Relaxed structures from a DFT study of atomic O adsorbed on Rh(111) precovered with 9.9 O per nm²

They can include metastable forms and reference structures, such as a clean host or a free molecule. Learned potentials proposed many of the starting structures, and made any amorphous part.

A slab (O11Rh64), relaxed in rev-vdW-DF2 with the first 32 atoms held:
75
Lattice="10.7803 0 0 -5.3901 9.336 0 0 0 20" pbc="T T F"
Rh 0 1.556 6
Rh 2.695 1.556 6
Rh 5.39 1.556 6
Rh 8.085 1.556 6
Rh -1.347 3.89 6
Rh 1.347 3.89 6
Rh 4.043 3.89 6
Rh 6.738 3.89 6
Rh -2.695 6.224 6
Rh 0 6.224 6
Rh 2.695 6.224 6
Rh 5.39 6.224 6
Rh -4.043 8.558 6
Rh -1.348 8.558 6
Rh 1.348 8.558 6
Rh 4.043 8.558 6
Rh 1.347 0.778 8.2
Rh 4.043 0.778 8.2
Rh 6.738 0.778 8.2
Rh 9.433 0.778 8.2
Rh 0 3.112 8.2
Rh 2.695 3.112 8.2
Rh 5.39 3.112 8.2
Rh 8.085 3.112 8.2
Rh -1.347 5.446 8.2
Rh 1.347 5.446 8.2
Rh 4.043 5.446 8.2
Rh 6.738 5.446 8.2
Rh -2.695 7.78 8.2
Rh 0 7.78 8.2
Rh 2.695 7.78 8.2
Rh 5.39 7.78 8.2
Rh 2.699 0.008 10.367
Rh 8.092 -0.001 10.35
Rh -1.343 2.328 10.35
Rh 1.348 2.319 10.388
Rh 4.045 2.344 10.354
Rh 6.744 2.33 10.398
Rh -2.687 4.66 10.405
Rh 0.015 4.659 10.36
Rh 2.703 4.664 10.387
Rh 5.383 4.661 10.354
Rh -1.333 6.994 10.393
Rh 1.363 6.994 10.36
Rh 4.056 7.009 10.388
Rh 6.732 6.995 10.367
Rh -5.385 9.333 10.359
Rh 0.011 9.333 10.405
Rh 5.379 1.567 12.633
Rh 8.04 1.582 12.623
Rh -1.386 3.917 12.603
Rh 1.305 3.87 12.605
Rh 6.723 3.895 12.633
Rh -2.697 6.241 12.608
Rh -0.017 6.234 12.61
Rh 2.691 6.271 12.605
Rh -4.054 8.565 12.62
Rh -1.363 8.552 12.608
Rh 1.305 8.578 12.603
Rh 0.01 1.541 12.678
Rh 2.669 1.592 12.662
Rh 5.346 6.23 12.662
Rh 4.061 8.557 12.678
Rh 3.994 3.919 13.078
O 8.003 0.023 13.834
O 4.059 0.74 13.844
O 9.372 2.394 13.834
O -0.057 4.702 13.836
O 6.779 5.451 13.844
O 1.29 7.035 13.836
O 5.538 3.027 13.948
O -2.683 7.774 13.857
O -5.339 9.307 13.906
O 2.472 3.054 13.977
O 3.982 5.668 13.977

A slab (O11Rh64), relaxed in rev-vdW-DF2 with the first 32 atoms held:
75
Lattice="10.7803 0 0 -5.3901 9.336 0 0 0 20" pbc="T T F"
Rh 0 1.556 6
Rh 2.695 1.556 6
Rh 5.39 1.556 6
Rh 8.085 1.556 6
Rh -1.347 3.89 6
Rh 1.347 3.89 6
Rh 4.043 3.89 6
Rh 6.738 3.89 6
Rh -2.695 6.224 6
Rh 0 6.224 6
Rh 2.695 6.224 6
Rh 5.39 6.224 6
Rh -4.043 8.558 6
Rh -1.348 8.558 6
Rh 1.348 8.558 6
Rh 4.043 8.558 6
Rh 1.347 0.778 8.2
Rh 4.043 0.778 8.2
Rh 6.738 0.778 8.2
Rh 9.433 0.778 8.2
Rh 0 3.112 8.2
Rh 2.695 3.112 8.2
Rh 5.39 3.112 8.2
Rh 8.085 3.112 8.2
Rh -1.347 5.446 8.2
Rh 1.347 5.446 8.2
Rh 4.043 5.446 8.2
Rh 6.738 5.446 8.2
Rh -2.695 7.78 8.2
Rh 0 7.78 8.2
Rh 2.695 7.78 8.2
Rh 5.39 7.78 8.2
Rh -1.357 6.996 10.347
Rh 4.043 7.017 10.345
Rh 0.016 0.008 10.388
Rh 2.707 0 10.404
Rh 5.377 0.005 10.379
Rh -1.344 2.332 10.4
Rh 1.343 2.325 10.361
Rh 4.044 2.326 10.393
Rh 6.745 2.338 10.374
Rh -2.695 4.666 10.352
Rh 0.005 4.662 10.376
Rh 2.691 4.652 10.376
Rh 5.393 4.669 10.383
Rh -4.041 7.002 10.388
Rh 1.361 7.003 10.356
Rh 2.699 9.326 10.371
Rh 0.044 6.221 12.524
Rh 5.356 1.534 12.64
Rh 8.05 1.565 12.598
Rh 6.794 3.922 12.633
Rh -1.393 3.971 12.61
Rh 1.312 3.953 12.634
Rh -2.703 6.181 12.637
Rh 2.67 6.245 12.563
Rh 5.357 6.225 12.611
Rh 1.374 8.485 12.639
Rh 2.738 1.55 12.661
Rh 4.051 3.917 12.708
Rh -4.03 8.545 12.746
Rh -1.308 8.539 12.671
Rh 3.989 8.57 12.657
Rh -0.016 1.612 12.834
O 6.71 0.74 13.827
O 2.66 3.139 13.845
O 1.428 0.792 13.905
O 9.319 0.784 13.881
O 5.466 3.114 13.851
O -0.064 3.296 13.894
O 3.956 5.534 13.851
O 0.057 7.644 13.873
O -2.635 7.702 13.879
O 5.334 7.74 13.853
O -2.69 4.676 13.953

A slab (O11Rh64), relaxed in rev-vdW-DF2 with the first 32 atoms held:
75
Lattice="10.7803 0 0 -5.3901 9.336 0 0 0 20" pbc="T T F"
Rh 0 1.556 6
Rh 2.695 1.556 6
Rh 5.39 1.556 6
Rh 8.085 1.556 6
Rh -1.347 3.89 6
Rh 1.347 3.89 6
Rh 4.043 3.89 6
Rh 6.738 3.89 6
Rh -2.695 6.224 6
Rh 0 6.224 6
Rh 2.695 6.224 6
Rh 5.39 6.224 6
Rh -4.043 8.558 6
Rh -1.348 8.558 6
Rh 1.348 8.558 6
Rh 4.043 8.558 6
Rh 1.347 0.778 8.2
Rh 4.043 0.778 8.2
Rh 6.738 0.778 8.2
Rh 9.433 0.778 8.2
Rh 0 3.112 8.2
Rh 2.695 3.112 8.2
Rh 5.39 3.112 8.2
Rh 8.085 3.112 8.2
Rh -1.347 5.446 8.2
Rh 1.347 5.446 8.2
Rh 4.043 5.446 8.2
Rh 6.738 5.446 8.2
Rh -2.695 7.78 8.2
Rh 0 7.78 8.2
Rh 2.695 7.78 8.2
Rh 5.39 7.78 8.2
Rh 5.388 4.67 10.329
Rh 0.006 0.011 10.375
Rh 2.687 0.005 10.355
Rh 8.096 0.002 10.356
Rh -1.33 2.324 10.362
Rh 1.341 2.324 10.375
Rh 4.041 2.34 10.367
Rh 6.753 2.326 10.405
Rh -2.68 4.659 10.405
Rh 0.004 4.657 10.356
Rh 2.687 4.652 10.391
Rh -1.335 6.993 10.397
Rh 1.362 6.994 10.351
Rh 4.052 7.017 10.391
Rh 6.732 7 10.367
Rh 0.014 9.33 10.397
Rh 2.679 1.596 12.627
Rh 5.377 1.558 12.614
Rh 8.061 1.592 12.63
Rh -1.391 3.893 12.63
Rh 1.339 3.852 12.649
Rh 6.726 3.897 12.642
Rh -2.703 6.234 12.614
Rh 2.66 6.244 12.589
Rh -0.031 6.251 12.589
Rh -4.085 8.552 12.627
Rh -1.374 8.573 12.62
Rh 1.309 8.571 12.589
Rh 4.071 8.585 12.649
Rh 4.004 3.928 12.691
Rh 5.338 6.239 12.691
Rh 0.011 1.549 13.182
O 8 0.02 13.816
O -0.06 4.732 13.816
O 1.291 7.035 13.833
O 4.054 0.766 13.852
O 5.4 3.08 13.857
O 3.94 5.506 13.898
O 6.77 5.454 13.857
O -2.679 7.776 13.852
O 1.559 2.437 14.018
O 9.201 2.468 13.982
O 5.406 9.101 14.018

A slab (O11Rh64), relaxed in rev-vdW-DF2 with the first 32 atoms held:
75
Lattice="10.7803 0 0 -5.3901 9.336 0 0 0 20" pbc="T T F"
Rh 0 1.556 6
Rh 2.695 1.556 6
Rh 5.39 1.556 6
Rh 8.085 1.556 6
Rh -1.347 3.89 6
Rh 1.347 3.89 6
Rh 4.043 3.89 6
Rh 6.738 3.89 6
Rh -2.695 6.224 6
Rh 0 6.224 6
Rh 2.695 6.224 6
Rh 5.39 6.224 6
Rh -4.043 8.558 6
Rh -1.348 8.558 6
Rh 1.348 8.558 6
Rh 4.043 8.558 6
Rh 1.347 0.778 8.2
Rh 4.043 0.778 8.2
Rh 6.738 0.778 8.2
Rh 9.433 0.778 8.2
Rh 0 3.112 8.2
Rh 2.695 3.112 8.2
Rh 5.39 3.112 8.2
Rh 8.085 3.112 8.2
Rh -1.347 5.446 8.2
Rh 1.347 5.446 8.2
Rh 4.043 5.446 8.2
Rh 6.738 5.446 8.2
Rh -2.695 7.78 8.2
Rh 0 7.78 8.2
Rh 2.695 7.78 8.2
Rh 5.39 7.78 8.2
Rh 8.076 0.009 10.341
Rh 5.393 9.326 10.344
Rh 2.698 0.008 10.36
Rh -1.348 2.337 10.371
Rh 1.354 2.335 10.362
Rh 4.033 2.338 10.391
Rh 6.728 2.333 10.391
Rh 0.004 4.667 10.362
Rh 2.702 4.666 10.385
Rh 5.391 4.654 10.399
Rh 8.082 4.671 10.383
Rh -1.333 6.996 10.402
Rh 1.352 7.001 10.369
Rh 4.051 6.998 10.371
Rh 6.734 7.003 10.377
Rh 0.009 9.334 10.407
Rh -0.019 1.534 12.49
Rh 4.023 8.58 12.525
Rh 5.363 1.535 12.628
Rh 8.096 1.53 12.604
Rh -1.327 3.879 12.596
Rh 1.277 3.9 12.6
Rh -0.024 6.222 12.644
Rh -2.698 6.251 12.589
Rh 2.662 6.289 12.594
Rh -1.359 8.551 12.621
Rh 5.345 6.29 12.656
Rh -4.137 8.559 12.701
Rh 1.342 8.598 12.658
Rh 6.772 3.874 12.754
Rh 2.633 1.542 12.943
Rh 3.99 3.948 12.875
O 6.745 5.525 13.844
O -2.688 7.764 13.848
O 8.177 0.001 13.872
O 4.151 0.683 13.918
O 1.069 0.775 13.928
O 5.417 3.037 13.898
O 8.207 3.041 13.881
O -0.065 4.658 13.886
O 3.969 5.646 13.919
O 1.278 7.045 13.866
O 2.524 3.216 13.961

A slab (O11Rh64), relaxed in rev-vdW-DF2 with the first 32 atoms held:
75
Lattice="10.7803 0 0 -5.3901 9.336 0 0 0 20" pbc="T T F"
Rh 0 1.556 6
Rh 2.695 1.556 6
Rh 5.39 1.556 6
Rh 8.085 1.556 6
Rh -1.347 3.89 6
Rh 1.347 3.89 6
Rh 4.043 3.89 6
Rh 6.738 3.89 6
Rh -2.695 6.224 6
Rh 0 6.224 6
Rh 2.695 6.224 6
Rh 5.39 6.224 6
Rh -4.043 8.558 6
Rh -1.348 8.558 6
Rh 1.348 8.558 6
Rh 4.043 8.558 6
Rh 1.347 0.778 8.2
Rh 4.043 0.778 8.2
Rh 6.738 0.778 8.2
Rh 9.433 0.778 8.2
Rh 0 3.112 8.2
Rh 2.695 3.112 8.2
Rh 5.39 3.112 8.2
Rh 8.085 3.112 8.2
Rh -1.347 5.446 8.2
Rh 1.347 5.446 8.2
Rh 4.043 5.446 8.2
Rh 6.738 5.446 8.2
Rh -2.695 7.78 8.2
Rh 0 7.78 8.2
Rh 2.695 7.78 8.2
Rh 5.39 7.78 8.2
Rh 5.386 4.667 10.325
Rh 0.009 0.016 10.364
Rh 2.686 0.005 10.357
Rh 8.092 0.004 10.367
Rh -1.338 2.333 10.371
Rh 1.341 2.329 10.37
Rh 4.05 2.336 10.406
Rh 6.739 2.333 10.384
Rh -2.68 4.657 10.409
Rh 0.001 4.662 10.358
Rh 2.686 4.652 10.396
Rh -1.331 6.992 10.405
Rh 1.356 7.001 10.358
Rh 4.049 7.005 10.372
Rh 6.735 6.999 10.368
Rh -0.004 9.334 10.386
Rh 4.073 8.57 12.516
Rh 2.659 1.605 12.61
Rh 8.102 1.567 12.587
Rh -1.385 3.886 12.631
Rh 6.725 3.897 12.638
Rh -2.691 6.23 12.618
Rh 0.002 6.253 12.614
Rh 2.671 6.265 12.593
Rh 1.371 8.545 12.594
Rh -1.403 8.551 12.628
Rh 1.329 3.853 12.659
Rh 3.992 3.934 12.671
Rh 5.354 6.234 12.659
Rh -4.105 8.553 12.665
Rh 5.403 1.511 12.767
Rh -0.01 1.511 13.147
O -0.07 4.732 13.838
O 6.776 5.452 13.849
O 3.957 0.749 13.86
O 6.855 0.705 13.879
O 5.365 3.137 13.86
O 3.952 5.513 13.884
O 1.352 7.048 13.875
O -2.705 7.76 13.866
O 1.527 2.419 14.011
O 9.21 2.43 13.972
O 5.268 9.066 13.996

A slab (O11Rh64), relaxed in rev-vdW-DF2 with the first 32 atoms held:
75
Lattice="10.7803 0 0 -5.3901 9.336 0 0 0 20" pbc="T T F"
Rh 0 1.556 6
Rh 2.695 1.556 6
Rh 5.39 1.556 6
Rh 8.085 1.556 6
Rh -1.347 3.89 6
Rh 1.347 3.89 6
Rh 4.043 3.89 6
Rh 6.738 3.89 6
Rh -2.695 6.224 6
Rh 0 6.224 6
Rh 2.695 6.224 6
Rh 5.39 6.224 6
Rh -4.043 8.558 6
Rh -1.348 8.558 6
Rh 1.348 8.558 6
Rh 4.043 8.558 6
Rh 1.347 0.778 8.2
Rh 4.043 0.778 8.2
Rh 6.738 0.778 8.2
Rh 9.433 0.778 8.2
Rh 0 3.112 8.2
Rh 2.695 3.112 8.2
Rh 5.39 3.112 8.2
Rh 8.085 3.112 8.2
Rh -1.347 5.446 8.2
Rh 1.347 5.446 8.2
Rh 4.043 5.446 8.2
Rh 6.738 5.446 8.2
Rh -2.695 7.78 8.2
Rh 0 7.78 8.2
Rh 2.695 7.78 8.2
Rh 5.39 7.78 8.2
Rh -1.347 2.336 10.323
Rh 8.08 4.665 10.346
Rh 6.731 6.999 10.343
Rh 5.384 9.332 10.347
Rh 5.404 0.007 10.373
Rh 8.08 0.001 10.412
Rh 1.352 2.332 10.373
Rh 4.046 2.343 10.357
Rh 6.737 2.329 10.41
Rh 0.004 4.666 10.374
Rh 2.705 4.673 10.382
Rh 5.389 4.666 10.415
Rh -1.345 6.995 10.365
Rh 1.355 7.001 10.358
Rh 4.041 7 10.415
Rh -2.694 9.333 10.364
Rh 0.006 1.572 12.548
Rh -1.336 3.899 12.546
Rh -2.678 6.244 12.535
Rh -4.025 8.576 12.537
Rh 2.605 1.496 12.611
Rh 1.241 3.835 12.612
Rh -0.105 6.181 12.609
Rh -1.443 8.512 12.582
Rh 5.381 1.5 12.659
Rh 8.079 1.56 12.664
Rh 1.293 8.592 12.656
Rh 3.998 3.844 12.81
Rh 6.762 3.898 12.761
Rh 2.624 6.221 12.813
Rh 5.413 6.248 12.78
Rh 4.052 8.591 12.763
O 3.949 0.698 13.831
O -0.119 7.746 13.822
O 9.524 0.896 13.869
O 2.512 3.004 13.868
O 5.42 3.001 13.91
O 8.227 3.145 13.864
O 1.155 5.349 13.869
O 4.03 5.446 13.938
O 6.907 5.532 13.883
O 2.607 7.871 13.912
O 5.543 7.896 13.885
